Relaxed surfaces of Ni3Mn3V4O16 (R32)

Miller indices refer to the conventional cell with roughly a = 11.8 Å, c = 14.5 Å. A slab's termination, or an adsorbate's site, needn't be the most stable one. Unless it was free, the lattice is the bulk crystal's, which may come from another functional.

A (11-20) slab (12 Mn, 12 Ni, 64 O and 16 V atoms, net moment 22 μB), relaxed in r2SCAN+U with the first 42 atoms held:
104
Lattice="8.3726 0 0 -0.0011 11.8402 0 0 0 26.4011" pbc="T T F"
Mn 0 0 11.474
Ni 0.083 3.051 11.631
Ni 8.288 8.789 11.631
O 6.271 0.199 11.742
V 5.332 1.62 11.682
O 6.368 3.085 11.682
O 2.245 5.919 11.71
O 6.126 5.921 11.71
O 2.004 8.755 11.682
V 3.039 10.22 11.682
O 2.101 11.641 11.742
O 2.118 3.139 11.783
V 3.188 4.487 11.771
V 5.184 7.354 11.771
O 6.253 8.701 11.783
O 4.284 1.604 13.026
O 4.088 10.237 13.026
Mn 2.215 1.394 13.076
O 0.033 1.504 13.107
O 8.339 10.337 13.107
Mn 6.156 10.446 13.076
O 4.241 4.447 13.201
Ni 6.379 4.519 13.2
Ni 1.992 7.321 13.2
O 4.13 7.393 13.201
O 0.02 4.318 13.256
O 8.351 7.522 13.256
O 6.389 2.854 14.515
O 2.038 5.762 14.52
O 6.334 6.078 14.52
O 1.982 8.986 14.515
V 7.422 1.493 14.586
V 1.077 4.338 14.608
V 7.295 7.502 14.608
V 0.95 10.347 14.586
O 6.477 0.057 14.663
O 2.115 2.898 14.658
Mn 4.333 2.856 14.746
O 6.256 8.942 14.658
Mn 4.039 8.984 14.746
O 1.894 11.783 14.663
Mn 4.186 5.92 14.815
O 0.348 10.082 7.29
O 0.131 2.995 7.574
O 0.382 5.967 7.749
O 5.089 10.454 7.88
O 7.033 0.559 7.987
Ni 6.95 10.363 8.049
O 6.73 8.36 8.192
O 2.425 4.125 8.438
V 0.777 4.393 8.42
O 2.188 11.55 8.61
V 7.457 1.988 8.65
V 7.563 6.995 8.737
V 1.264 10.141 8.673
O 6.057 3.008 8.821
O 2.326 8.717 8.774
Mn 4.498 8.789 8.765
Mn 4.023 3.078 8.947
Mn 4.148 11.755 8.926
O 6.308 5.943 8.972
O 0.06 4.319 9.97
O 0.081 10.253 10.029
O 4.366 1.49 10.245
O 8.229 1.646 10.162
Ni 6.278 4.52 10.242
O 0.099 7.376 10.159
Ni 2.164 7.39 10.245
O 4.24 4.409 10.446
O 4.216 7.446 10.356
O 4.075 10.27 10.376
O 8.343 1.673 16.015
O 8.24 7.341 16.043
O 8.367 10.202 15.972
Ni 1.909 1.372 16.06
O 0.16 4.516 16.058
Ni 6.335 10.366 16.13
O 4.079 4.378 16.178
O 4.313 7.489 16.196
O 4.253 10.373 16.403
O 4.49 1.648 16.652
Ni 0.095 8.863 17.448
O 6.67 11.715 17.437
O 1.937 2.959 17.5
Ni 8.286 3.047 17.486
Mn 8.293 5.967 17.5
O 6.459 8.879 17.501
O 2.174 0.276 17.607
V 3.161 4.251 17.628
V 5.259 7.642 17.658
V 3.23 10.678 17.763
V 5.62 1.042 17.866
O 2.446 5.711 17.934
O 6.021 6.132 17.898
O 1.994 9.467 18.002
Ni 3.204 1.719 18.377
O 6.614 2.36 18.421
O 8.078 4.576 18.681
O 0.346 7.345 18.66
Mn 2.292 7.578 18.796
O 4.418 0.25 18.916
O 4.147 3.68 18.931
Mn 6.1 4.328 18.892
O 4.222 8.001 18.952

A (01-12) slab (12 Mn, 12 Ni, 64 O and 16 V atoms, net moment 24 μB), relaxed in r2SCAN+U:
104
Lattice="8.3726 0 0 0 11.841 0 0 0 26.2755" pbc="T T F"
O 1.769 2.823 7.247
Mn 3.731 3.087 7.449
Ni 0.059 0.172 7.464
O 3.26 5.118 7.553
O 1.74 7.722 7.561
O 6.649 11.678 7.585
O 5.626 3.004 7.681
O 1.651 10.864 7.684
O 3.793 1.069 8.237
V 2.819 6.468 8.41
V 1.23 9.177 8.379
O 7.97 9.21 8.453
Ni 6.165 1.422 8.726
O 8.237 1.637 8.694
V 0.892 3.021 8.662
O 8.304 4.481 8.677
V 3.056 11.53 8.747
O 4.22 7.278 8.765
O 4.252 10.312 8.792
Mn 6.218 4.371 8.851
Ni 6.313 10.368 8.93
O 2.019 6.026 9.897
O 1.939 9.144 9.917
O 1.948 2.986 10.06
Mn 8.34 6.028 10.128
O 6.01 0.033 10.229
Mn 4.187 8.72 10.177
O 2.248 11.833 10.234
O 6.259 5.857 10.253
O 6.438 2.922 10.391
O 6.249 9.062 10.448
Ni 2.056 1.518 11.533
Mn 2.221 4.602 11.457
O 8.181 7.463 11.642
Ni 1.972 10.36 11.625
O 4.122 1.329 11.726
V 7.428 3.013 11.747
O 0.036 4.511 11.675
O 4.286 4.597 11.717
V 5.345 5.933 11.72
O 4.386 7.333 11.714
O 4.078 10.336 11.694
V 5.124 11.782 11.678
O 0.036 1.597 11.798
V 7.293 8.928 11.789
O 8.334 10.301 11.783
Mn 4.316 2.9 13.03
O 2.094 2.976 13.039
O 6.223 11.766 13.003
O 2.002 0.011 13.092
Ni 8.272 0.066 13.092
O 6.393 3.076 13.116
O 6.368 5.931 13.184
Ni 0.098 5.986 13.184
Mn 4.053 8.82 13.245
O 6.276 8.896 13.236
O 1.977 8.997 13.159
O 2.147 5.846 13.272
V 1.077 3.008 14.487
O 0.035 4.38 14.492
O 4.248 7.249 14.549
O 8.334 7.517 14.478
V 0.942 8.933 14.528
V 3.024 0.012 14.556
O 3.984 1.413 14.561
O 0.189 1.542 14.633
O 4.292 4.415 14.581
V 3.246 5.861 14.597
O 8.334 10.431 14.601
O 4.083 10.518 14.558
Ni 6.398 4.439 14.651
Ni 6.314 7.439 14.743
Mn 6.149 10.523 14.819
O 2.12 3.141 15.827
O 1.932 8.842 15.884
O 6.122 5.913 16.042
O 2.36 5.954 16.046
O 2.111 11.777 16.022
Mn 0.029 0.108 16.148
Mn 4.183 2.8 16.099
O 6.422 8.906 16.216
O 6.35 0.106 16.378
O 6.431 3.224 16.359
Ni 2.056 4.447 17.345
Mn 2.151 10.292 17.425
O 4.15 1.358 17.511
O 4.118 4.391 17.483
V 5.314 5.609 17.528
Ni 2.205 7.342 17.55
O 0.132 7.558 17.582
V 7.478 8.941 17.614
O 0.066 10.401 17.598
O 0.4 3.289 17.823
V 5.551 0.547 17.865
V 7.14 3.256 17.897
O 4.576 6.99 18.038
O 6.719 4.944 18.591
O 2.744 8.925 18.594
O 6.63 1.801 18.715
O 1.72 5.758 18.69
O 5.109 11.039 18.723
Ni 8.311 6.092 18.812
Mn 4.638 9.008 18.827
O 6.6 8.744 19.029

A (11-20) slab (12 Mn, 12 Ni, 64 O and 16 V atoms, net moment 24 μB), relaxed in r2SCAN+U with the first 42 atoms held:
104
Lattice="8.3726 0 0 -0.0011 11.8402 0 0 0 26.3074" pbc="T T F"
Mn 0 0 11.474
Ni 0.083 3.051 11.631
Ni 8.288 8.789 11.631
O 6.271 0.199 11.742
V 5.332 1.62 11.682
O 6.368 3.085 11.682
O 2.245 5.919 11.71
O 6.126 5.921 11.71
O 2.004 8.755 11.682
V 3.039 10.22 11.682
O 2.101 11.641 11.742
O 2.118 3.139 11.783
V 3.188 4.487 11.771
V 5.184 7.354 11.771
O 6.253 8.701 11.783
O 4.284 1.604 13.026
O 4.088 10.237 13.026
Mn 2.215 1.394 13.076
O 0.033 1.504 13.107
O 8.339 10.337 13.107
Mn 6.156 10.446 13.076
O 4.241 4.447 13.201
Ni 6.379 4.519 13.2
Ni 1.992 7.321 13.2
O 4.13 7.393 13.201
O 0.02 4.318 13.256
O 8.351 7.522 13.256
O 6.389 2.854 14.515
O 2.038 5.762 14.52
O 6.334 6.078 14.52
O 1.982 8.986 14.515
V 7.422 1.493 14.586
V 1.077 4.338 14.608
V 7.295 7.502 14.608
V 0.95 10.347 14.586
O 6.477 0.057 14.663
O 2.115 2.898 14.658
Mn 4.333 2.856 14.746
O 6.256 8.942 14.658
Mn 4.039 8.984 14.746
O 1.894 11.783 14.663
Mn 4.186 5.92 14.815
O 8.161 1.779 7.348
O 8.153 9.222 7.594
O 8.029 5.854 7.72
Ni 6.365 10.122 7.739
O 4.492 10.484 7.662
O 3.521 1.364 7.827
Ni 1.631 1.508 7.894
O 1.51 11.401 8.12
O 1.775 3.484 8.154
O 6.042 8.189 8.272
V 7.691 7.485 8.423
O 6.418 0.114 8.627
V 7.217 1.657 8.706
V 0.841 4.834 8.687
V 0.946 9.967 8.702
Mn 3.937 3.048 8.792
O 6.113 3.028 8.803
O 2.174 8.769 8.834
Mn 4.198 8.78 8.78
Mn 4.269 0.001 8.858
O 2.064 5.897 8.981
O 8.314 7.556 10.005
O 8.295 1.615 10.096
O 8.3 4.432 10.107
Ni 6.251 4.45 10.247
O 0.128 10.237 10.202
O 4.354 1.43 10.3
Ni 2.099 7.321 10.262
O 3.996 10.394 10.278
O 4.187 4.36 10.37
O 4.17 7.463 10.413
O 0.039 1.585 16.006
O 0.137 4.453 16.009
O 8.332 10.259 15.967
Ni 2.046 1.465 16.087
O 8.181 7.401 16.051
Ni 6.307 10.425 16.128
O 4.403 7.423 16.248
O 4.05 1.427 16.265
O 4.038 4.368 16.296
O 4.258 10.237 16.379
Ni 8.294 3.002 17.343
O 6.269 0.071 17.393
Ni 0.057 8.899 17.434
O 6.426 8.891 17.514
O 1.911 2.879 17.568
V 4.94 0.999 17.707
V 2.964 4.293 17.663
Mn 8.259 5.967 17.678
V 5.234 7.697 17.712
O 2.07 5.729 17.76
O 1.838 9.683 17.946
V 3.459 10.165 17.936
O 5.867 6.214 18.276
O 5.61 2.419 18.413
O 7.578 4.24 18.567
Mn 5.77 4.278 18.592
O 3.836 11.812 18.644
O 0.289 7.568 18.821
Mn 2.162 7.572 18.831
O 4.022 8.463 18.778
O 3.939 4.336 19.06

A (10-11) slab (12 Mn, 12 Ni, 64 O and 16 V atoms, net moment 24 μB), relaxed in r2SCAN+U with the first 59 atoms held:
104
Lattice="8.3726 0 0 -0.0006 8.3726 0 0 0 31.4161" pbc="T T F"
O 0.019 2.245 11.501
Mn 4.332 4.039 11.522
O 2.115 4.13 11.489
O 0.02 6.126 11.502
O 2.245 8.351 11.542
O 6.126 8.352 11.542
O 4.241 6.257 11.554
Ni 6.379 6.307 11.605
O 4.17 1.983 11.686
V 1.076 5.184 12.472
V 5.184 0.95 12.599
O 2.037 6.253 13.417
O 2.004 2.004 13.526
Ni 8.288 2.064 13.515
O 0.164 4.17 13.505
O 6.253 1.895 13.56
O 4.002 4.088 13.624
O 6.333 6.476 13.64
Ni 1.991 8.289 13.586
O 4.129 8.339 13.637
Mn 4.185 6.157 13.737
O 8.351 0.019 13.768
V 3.039 3.04 14.562
V 7.294 7.421 14.71
O 4.088 2.101 15.525
O 2.101 4.002 15.61
Mn 8.371 4.332 15.561
O 1.982 0.164 15.693
O 8.339 2.115 15.653
Mn 6.156 2.214 15.708
O 8.207 6.388 15.723
O 6.256 0.032 15.764
O 4.369 6.27 15.806
O 6.27 4.283 15.892
Mn 4.038 8.372 15.855
V 0.95 1.076 16.706
V 5.331 5.331 16.854
O 8.352 0.02 17.648
Mn 2.214 4.185 17.679
O 1.894 2.037 17.776
O 0.031 4.241 17.779
O 4.283 4.369 17.793
Ni 0.082 6.379 17.83
Ni 6.307 0.082 17.902
O 6.476 2.117 17.856
O 6.367 6.367 17.89
O 4.2 8.207 17.911
O 2.117 6.333 17.999
V 7.421 3.187 18.817
V 3.187 7.295 18.944
O 6.388 4.2 19.73
Ni 2.063 1.992 19.811
O 0.018 2.245 19.874
Mn 4.331 4.039 19.894
O 2.114 4.13 19.862
O 0.019 6.126 19.875
O 4.24 6.256 19.927
O 2.244 8.351 19.914
O 6.125 8.352 19.915
O 2.002 0.347 7.213
O 4.615 6.111 7.255
O 0.036 2.089 7.393
Mn 3.361 7.495 7.587
O 6.332 4.212 7.861
V 0.952 1.162 8.287
V 5.339 5.243 8.526
O 8.312 8.307 9.136
O 1.953 2.281 9.394
Mn 2.103 4.192 9.38
O 0.213 4.302 9.445
O 4.014 4.328 9.405
O 2.123 6.251 9.494
Ni 0.052 6.356 9.517
O 6.391 6.422 9.515
O 4.124 8.103 9.491
Ni 6.382 0.109 9.585
O 6.53 2.064 9.597
V 7.459 3.183 10.389
V 3.164 7.252 10.583
O 6.374 4.222 11.252
Ni 2.07 2.011 11.415
O 4.141 1.998 20.046
Ni 6.378 6.315 20.003
V 1.089 5.193 20.843
V 5.151 0.94 20.95
O 2.027 6.274 21.816
O 6.259 1.898 21.876
Ni 8.263 2.073 21.879
O 0.179 4.173 21.877
Ni 2.017 8.306 21.88
O 4.098 8.336 21.931
O 1.991 1.966 21.973
O 6.275 6.498 22.041
O 3.903 4.188 22.111
Mn 4.204 6.238 22.083
O 0.091 0.073 22.343
V 3.032 3.012 23.051
V 7.304 7.396 23.164
Mn 6.134 1.993 23.929
O 4.152 2.157 23.946
Mn 0.228 4.453 23.89
O 6.369 0.011 24.134
O 2.014 3.757 24.168
O 8.06 6.27 24.18

A (11-23) slab (18 Mn, 18 Ni, 96 O and 24 V atoms, net moment 36 μB), relaxed in r2SCAN+U with the first 74 atoms held:
156
Lattice="8.3726 0 0 0.0006 18.7221 0 0 0 28.2048" pbc="T T F"
Mn 4.331 9.296 11.641
O 4.087 4.849 11.698
O 2.114 9.366 11.708
O 6.388 9.516 11.712
O 8.338 4.741 11.767
O 4.369 13.951 11.808
O 2.245 18.696 11.762
O 6.126 18.696 11.764
Mn 6.156 4.736 11.881
O 8.207 14.078 11.877
V 3.039 6.13 12.107
V 7.294 15.446 12.348
O 1.894 2.807 12.648
O 4.001 7.438 12.625
O 0.163 7.581 12.645
Ni 1.991 16.839 12.621
O 4.129 16.816 12.689
O 6.475 2.771 12.755
O 2.117 12.018 12.846
O 6.367 12.131 12.827
Ni 0.082 12.189 12.811
O 8.351 16.723 12.794
V 1.075 8.958 13.09
V 5.183 18.185 13.104
O 2.1 5.623 13.436
Ni 2.063 0.967 13.517
O 0.019 10.247 13.499
O 4.169 0.741 13.62
O 4.24 10.259 13.639
Mn 8.371 5.814 13.71
Ni 6.378 10.236 13.707
Mn 4.038 14.847 13.71
O 6.256 14.943 13.698
O 0.018 1.024 13.772
O 6.269 5.497 13.814
O 1.982 15.066 13.785
V 7.42 2.39 14.142
V 3.187 11.603 14.128
O 6.253 17.748 14.379
Mn 2.213 3.854 14.526
Mn 4.185 8.262 14.526
O 2.036 8.591 14.469
O 4.2 12.934 14.482
O 8.351 13.252 14.53
O 2.003 17.826 14.461
Ni 8.288 17.864 14.51
O 0.031 3.79 14.62
O 4.282 3.835 14.741
Ni 6.306 13.054 14.7
O 6.333 8.492 14.768
V 0.949 14.567 15.054
V 5.33 5.105 15.181
Mn 4.331 1.808 15.385
O 4.087 16.083 15.442
O 2.113 1.878 15.452
O 6.387 2.027 15.456
O 2.244 11.207 15.507
O 6.125 11.207 15.508
O 8.338 15.974 15.511
O 4.368 6.462 15.552
O 8.206 6.589 15.621
Mn 6.156 15.969 15.625
V 3.039 17.363 15.851
V 7.294 7.957 16.092
O 0.163 0.092 16.39
O 4.129 9.328 16.433
Ni 1.991 9.35 16.365
O 1.894 14.04 16.392
O 4.001 18.672 16.369
O 8.35 9.234 16.538
O 6.475 14.005 16.5
O 2.116 4.529 16.59
O 6.366 4.642 16.571
Ni 0.081 4.701 16.555
O 6.27 4.328 7.402
O 5.705 7.342 7.949
O 1.974 16.652 8.097
O 8.06 2.475 8.151
V 7.267 3.931 8.57
O 0.025 5.309 8.947
O 3.836 5.496 8.894
O 0.177 14.911 9.001
O 2.236 0.673 9.133
Ni 0.333 0.966 9.115
Ni 1.918 5.326 9.079
O 6.588 10.226 9.129
V 4.96 6.869 9.254
V 1.011 16.373 9.327
O 8.197 17.795 9.503
O 3.931 8.241 9.842
Mn 4.117 3.661 9.865
O 0.113 8.475 9.92
Mn 8.079 13.308 9.918
O 4.398 17.723 9.918
O 6.192 3.561 10.031
Ni 2.034 8.305 10.033
O 2.013 3.632 10.058
O 6.131 12.932 10.09
Ni 6.391 17.643 10.115
V 3.274 0.303 10.37
V 7.479 9.867 10.379
O 6.168 6.431 10.49
O 4.295 1.701 10.584
Ni 8.147 6.542 10.57
O 1.904 6.487 10.739
O 0.185 11.402 10.714
Mn 4.109 15.827 10.748
O 2.083 16.081 10.748
O 8.317 1.956 10.841
Mn 2.166 11.337 10.937
O 4.124 11.316 10.946
Ni 6.274 1.841 11.037
O 6.294 15.918 11.022
V 0.917 3.292 11.332
V 5.263 12.551 11.434
V 1.013 1.504 16.816
V 5.141 10.744 16.834
Ni 6.353 2.783 17.238
Ni 2.078 12.167 17.192
O 2.083 16.903 17.2
O 8.265 2.778 17.295
O 4.146 12.044 17.336
O 6.187 7.568 17.425
O 4.42 2.653 17.546
Mn 8.312 16.95 17.47
O 1.918 7.658 17.593
O 0.127 12.256 17.628
O 6.297 16.736 17.566
Mn 3.918 7.467 17.706
V 3.279 4.147 17.88
V 7.516 13.672 17.883
O 6.255 10.431 18.113
Mn 2.251 15.098 18.149
O 1.904 1.118 18.155
Ni 6.285 5.763 18.192
Ni 8.295 10.337 18.198
O 1.935 10.419 18.181
Mn 3.856 0.779 18.337
O 4.359 5.496 18.296
O 8.178 5.759 18.324
O 0.215 15.015 18.306
O 4.081 15.073 18.829
V 0.786 7.185 18.86
V 5.261 16.495 19.011
O 2.464 3.774 19.173
Mn 4.561 13.127 19.166
O 6.541 13.324 19.172
O 8.09 8.587 19.273
O 4.198 8.809 19.343
Mn 6.139 8.76 19.305
O 4.423 17.957 19.313
V 2.99 10.13 19.683
O 1.633 6.734 20.116
O 3.723 11.615 20.086
O 6.226 16.21 20.239
O 2.025 9.715 20.867

A (21-31) slab (18 Mn, 18 Ni, 96 O and 24 V atoms, net moment 36 μB), relaxed in r2SCAN+U with the first 74 atoms held:
156
Lattice="8.3726 0 0 -0.0017 18.7211 0 0 0 28.2593" pbc="T T F"
O 0.164 0.873 11.673
O 1.982 5.756 11.677
Mn 2.214 10.242 11.655
O 0.031 10.336 11.719
O 4.283 10.456 11.674
O 4.002 0.852 11.816
O 6.256 5.67 11.799
O 2.244 14.967 11.791
O 6.125 14.968 11.791
Mn 4.039 5.681 11.895
V 0.95 7.025 12.175
V 5.183 16.308 12.302
Ni 8.287 17.714 12.623
O 8.207 3.849 12.665
O 1.894 8.363 12.702
O 6.476 8.471 12.738
O 4.24 13.099 12.739
O 6.252 17.583 12.739
O 2.003 17.666 12.661
O 4.369 3.78 12.792
O 0.019 12.959 12.751
Ni 6.378 13.167 12.762
V 3.04 0.334 13.124
V 7.421 9.858 13.119
Mn -0.001 1.937 13.44
O 8.352 6.502 13.49
O 6.388 11.172 13.482
O 2.101 1.664 13.631
O 2.114 11.168 13.632
Ni 1.991 15.825 13.648
Ni 6.307 6.671 13.689
Mn 4.331 11.101 13.702
O 4.129 15.893 13.671
O 6.27 2.041 13.757
O 4.2 6.454 13.808
O 8.35 15.998 13.764
V 1.075 12.55 14.04
V 5.331 3.409 14.149
O 2.036 13.929 14.407
O 4.086 18.646 14.404
Mn 6.157 0.109 14.518
Ni 2.063 9.233 14.543
O 0.018 9.487 14.486
O 6.333 14.228 14.507
O 8.338 18.716 14.513
Ni 0.082 4.782 14.553
O 6.367 4.799 14.612
O 2.118 4.817 14.725
Mn 4.185 13.986 14.736
O 4.17 9.335 14.769
V 7.294 15.552 15.041
V 3.187 6.1 15.14
Mn 2.214 2.753 15.399
O 4.283 2.968 15.419
O 0.163 12.105 15.417
O 1.981 16.989 15.421
O 0.032 2.847 15.464
O 2.245 7.478 15.535
O 6.126 7.479 15.536
O 6.255 16.902 15.544
O 4.001 12.085 15.56
Mn 4.038 16.914 15.64
V 0.948 18.258 15.92
V 5.183 8.82 16.047
O 1.895 0.875 16.447
O 2.003 10.177 16.405
Ni 8.288 10.225 16.368
O 8.206 15.081 16.409
O 6.477 0.983 16.483
O 0.02 5.47 16.495
O 4.241 5.61 16.484
Ni 6.379 5.678 16.506
O 6.253 10.094 16.484
O 4.368 15.012 16.536
O 4.245 5.268 7.307
O 3.668 8.176 7.973
O 8.326 17.402 8.081
O 5.887 3.338 8.169
V 5.147 4.843 8.534
O 1.769 6.36 8.923
O 0.169 1.55 9.03
O 6.33 6.166 8.951
Ni 6.655 1.884 9.099
Ni 8.225 6.233 9.098
O 4.494 11.26 9.104
O 6.443 15.789 9.062
V 2.859 7.761 9.264
V 7.375 17.215 9.333
O 6.227 18.68 9.464
O 1.9 9.194 9.806
Mn 8.344 9.29 9.873
O 6.398 9.517 9.894
O 2.295 18.605 9.9
O 4.016 4.55 9.973
Ni 2.009 4.62 9.976
Ni 5.959 14.253 9.974
Mn 4.34 18.54 9.987
O 0.003 4.563 10.058
O 4.063 13.883 10.084
V 1.185 1.217 10.289
V 5.371 10.893 10.359
O 2.148 2.657 10.533
O 4.001 7.363 10.549
Mn 6.005 7.557 10.566
O 6.478 12.39 10.719
O 0.081 16.957 10.75
O 6.309 2.912 10.839
O 8.271 7.41 10.787
Ni 2.055 16.812 10.845
O 1.978 12.284 10.947
Mn 4.2 2.751 11.018
Ni 0.059 12.219 11.002
O 4.16 16.787 11.015
V 7.25 4.275 11.329
V 3.126 13.545 11.395
V 7.337 2.427 16.846
V 3.02 11.608 16.866
Mn 0.017 13.151 17.152
O 8.316 17.802 17.239
Mn 4.256 3.686 17.335
O 6.22 3.705 17.288
O 2.101 12.975 17.32
O 4.082 8.477 17.399
Ni 6.269 17.812 17.381
Ni 1.916 8.404 17.514
O 2.25 3.574 17.55
O 8.308 8.541 17.611
O 4.281 17.689 17.574
O 6.374 13.299 17.727
V 1.137 5.104 17.819
V 5.401 14.718 17.935
Ni 0.127 16.089 18.125
Ni 1.758 1.682 18.25
O 8.269 2.101 18.166
O 2.199 6.482 18.229
O 4.109 11.311 18.152
O 8.274 11.317 18.155
Mn 4.17 6.625 18.316
O 6.121 6.673 18.285
Mn 6.205 11.256 18.273
O 6.522 16.046 18.312
O 1.933 16.029 18.717
V 7.142 8.064 18.855
V 3.138 17.454 18.944
O 0.271 4.798 19.094
Mn 2.429 14.088 19.148
O 2.298 0.207 19.222
O 2.102 9.621 19.249
O 4.4 14.392 19.215
O 6.004 9.412 19.288
Mn 4.043 9.573 19.284
V 0.959 10.982 19.632
O 1.729 12.462 20.014
O 7.929 7.591 20.135
O 4.002 17.16 20.237
O 8.354 10.598 20.821
